Relaxed structures: P21/c SrNb2O6(010) on Fd-3m C(110)

1 cell of SrNb2O6(010) on 9 of C(110), with [100] along [1-1-4]; the film is strained by −1.7% and −3.0% in the plane and +2.5% along its normal. The learned potential PET-MAD placed the film on the substrate, for up to three pairs of terminations. DFT then relaxed up to 6 Å on each side of the interface, with the rest of the substrate held and the rest of the film rigid, and the same atoms of each slab alone.

The strained slab of P21/c SrNb2O6(010) alone (28 Nb, 84 O and 14 Sr atoms), relaxed in r2SCAN+rVV10:
126
Lattice="2.5165 7.1176 0 -10.0658 3.5588 0 0 0 33.6" pbc="T T F"
O -3.571 4.38 7.014
O -2.398 7.694 7.014
O -6.107 3.137 7.258
O -0.713 3.262 7.578
O -4.984 6.744 7.621
O 0.528 6.769 7.58
Nb -4.015 8.45 7.95
Nb -5.306 4.806 7.952
Sr -9.49 4.333 8.154
Nb -2.301 3.796 8.28
Nb -1.043 7.352 8.283
O -3.164 2.097 8.541
Sr 1.243 4.543 8.587
O -7.035 5.174 8.808
O -5.593 9.255 8.806
O -1.798 5.618 8.868
O -4.431 4.415 9.489
O -3.09 8.207 9.487
O 0.735 2.417 9.851
O 2.184 6.519 9.854
O -6.988 7.454 10.186
O -1.936 3.435 10.377
O -0.532 7.401 10.381
Nb -7.377 5.647 10.813
Nb -6.149 9.116 10.809
O 0.336 4.862 10.942
Sr -3.338 6.162 10.916
O -7.936 3.785 11.052
Sr -4.175 2.452 11.18
Nb -0.35 3.05 11.284
Nb 0.936 6.684 11.288
O -5.815 5.462 11.835
O -4.818 8.261 11.822
O -0.843 1.276 11.919
O -8.5 6.231 12.265
O -7.394 9.349 12.261
O -3.483 4.503 12.702
O -2.405 7.54 12.708
O -5.809 3.025 13.097
O -0.782 3.682 13.161
O 0.228 6.505 13.182
Sr -9.183 4.221 13.726
Nb -5.366 4.772 13.742
O -2.991 2.044 13.777
Nb -4.086 8.407 13.753
Nb -2.369 3.924 14.133
Sr 1.445 4.467 14.142
O -4.745 6.648 14.093
Nb -1.13 7.405 14.12
O -6.959 5.012 14.709
O -5.451 9.301 14.689
O -1.933 5.67 14.777
O -4.256 4.188 15.17
O -2.818 8.27 15.167
O 0.777 2.408 15.565
O 2.216 6.49 15.572
O -1.922 3.233 16.024
O -6.961 7.448 15.957
O -0.416 7.526 16.046
O 0.287 4.867 16.638
Nb -7.401 5.706 16.601
Sr -3.588 6.25 16.593
Nb -6.162 9.188 16.617
Sr -4.148 2.446 17.009
Nb -0.336 2.977 16.998
O -8.026 3.823 16.958
Nb 0.938 6.614 16.981
O -0.775 1.242 17.643
O -5.816 5.457 17.575
O -4.805 8.286 17.554
O -8.519 6.281 18.032
O -7.438 9.316 18.027
O -3.483 4.503 18.43
O -2.405 7.54 18.436
O -5.809 3.025 18.825
O -0.782 3.682 18.889
O 0.228 6.505 18.91
O -2.991 2.044 19.506
Sr -9.183 4.221 19.454
Nb -5.366 4.772 19.47
Nb -4.086 8.407 19.481
O -4.745 6.648 19.822
Nb -1.13 7.405 19.848
Nb -2.369 3.924 19.861
Sr 1.445 4.467 19.87
O -6.959 5.012 20.437
O -5.451 9.301 20.417
O -1.933 5.67 20.506
O -4.256 4.188 20.899
O -2.818 8.27 20.896
O 0.748 2.47 21.327
O 2.154 6.463 21.328
O -6.901 7.42 21.681
O -1.925 3.234 21.768
O -0.408 7.546 21.781
Nb -7.374 5.647 22.32
Nb -6.141 9.128 22.32
Sr -3.572 6.243 22.426
O -8.082 3.833 22.637
O 0.214 4.902 22.614
Sr -4.431 2.54 22.69
Nb -0.358 3.04 22.778
Nb 0.937 6.701 22.78
O -5.796 5.241 23.224
O -4.671 8.417 23.221
O -0.741 1.236 23.403
O -8.454 6.263 23.744
O -7.383 9.286 23.739
O -3.287 4.278 24.091
O -2.118 7.585 24.093
O -5.946 3.076 24.745
O -0.681 3.479 24.829
O 0.417 6.572 24.833
Sr -8.983 4.149 25.016
O -4.599 6.603 25.057
Nb -5.449 4.897 25.337
Nb -4.189 8.458 25.336
Sr -8.417 7.955 25.404
Nb -2.425 3.878 25.63
Nb -1.198 7.352 25.631
O -2.773 1.956 25.974
O -7.033 5.415 26.046
O -5.749 9.052 26.043
O -1.619 5.552 26.33
O -4.162 4.322 26.582
O -2.826 8.103 26.582
